Relaxed structures: CuSn with Pt on 3 of 10 Cu sites and Bi on 2 of 10 Sn sites

The cell and atoms relaxed within their starting symmetry. The learned potential PET-MAD chose the sites of any additives.

The crystal (Bi2Cu7Pt3Sn8), relaxed in r2SCAN:
{"group": "P-1", "cell": {"a": 6.675, "b": 7.263, "c": 8.883, "alpha": 113.89, "beta": 90.55, "gamma": 90.06}, "sites": [["Bi", "2i", 0.4541, 0.1777, 0.7013], ["Cu", "1e", 0.5, 0.5, 0], ["Cu", "2i", 0.2032, 0.5928, 0.1912], ["Cu", "2i", 0.3097, 0.8884, 0.8007], ["Cu", "2i", 0.4065, 0.2134, 0.3949], ["Pt", "1a", 0, 0, 0], ["Pt", "2i", 0.094, 0.2985, 0.5982], ["Sn", "2i", 0.0484, 0.987, 0.2991], ["Sn", "2i", 0.1458, 0.6143, 0.8994], ["Sn", "2i", 0.2459, 0.582, 0.5007], ["Sn", "2i", 0.3486, 0.2186, 0.0959]]}
